Relaxed point defects in Cd2Zn2PBrSeS (P2221)

Each is one defect in a periodic cell, named by the atoms that it adds and removes. Nearby atoms may have rearranged, and its site needn't be the most stable one. Unless it was free, the lattice is the bulk crystal's, which may come from another functional.

One Cd vacancy (Br8Cd15P8S8Se8Zn16), relaxed in r2SCAN:
63
Lattice="0 0 11.7138 0 11.9128 0 -11.4647 0 -17.5706" pbc="T T T"
Se -11.435 7.514 -16.107
Zn -10.089 3.111 -14.93
Zn -10.028 8.824 -14.478
Se -11.441 4.337 -13.213
P -11.387 10.191 -13.228
Cd -9.942 5.949 -11.752
Cd -10.423 11.905 -11.752
P -11.387 1.707 -10.276
S -8.554 4.4 -10.29
Se -11.441 7.561 -10.29
Br -8.581 10.209 -10.254
Zn -10.028 3.074 -9.026
Cd -7.185 5.955 -8.811
Cd -6.818 0.063 -8.705
Zn -10.089 8.787 -8.574
Se -5.694 4.336 -7.366
Se -11.435 4.384 -7.397
Br -8.692 1.686 -7.275
S -8.553 7.526 -7.342
P -5.719 10.244 -7.325
Zn -7.067 8.875 -6.064
Cd -9.935 5.949 -5.895
Cd -4.225 5.949 -5.895
Cd -4.583 11.905 -5.895
Zn -7.067 3.023 -5.725
P -5.718 1.654 -4.465
Br -8.692 10.212 -4.514
S -8.553 4.373 -4.448
Se -5.694 7.562 -4.424
Zn -4.424 3.077 -3.231
Cd -6.817 11.835 -3.085
Cd -7.185 5.943 -2.978
Zn -4.37 8.832 -2.732
Br -8.581 1.689 -1.536
Br -2.868 1.7 -1.482
Se -5.706 4.337 -1.504
S -8.554 7.498 -1.5
S -2.847 7.516 -1.5
P -5.745 10.227 -1.542
Zn -7.029 8.806 -0.283
Zn -1.326 8.738 -0.187
Cd -4.229 5.949 -0.038
Cd -4.781 11.905 -0.038
Zn -1.326 3.16 0.111
Zn -7.029 3.092 0.207
P -0.052 1.774 1.422
S -2.847 4.382 1.424
Se -5.706 7.562 1.428
Br -2.868 10.198 1.405
P -5.745 1.671 1.465
Zn -4.371 3.067 2.655
Cd -0.856 11.739 2.7
Cd -1.497 5.942 2.923
Zn -4.423 8.821 3.155
Br -2.75 1.645 4.287
S -2.854 7.54 4.367
Zn -1.306 8.838 5.579
Zn -1.306 3.06 6.058
S -2.854 4.358 7.27
Br -2.75 10.253 7.35
Cd -1.497 5.956 8.715
Cd -0.857 0.158 8.937
P -0.051 10.125 10.216
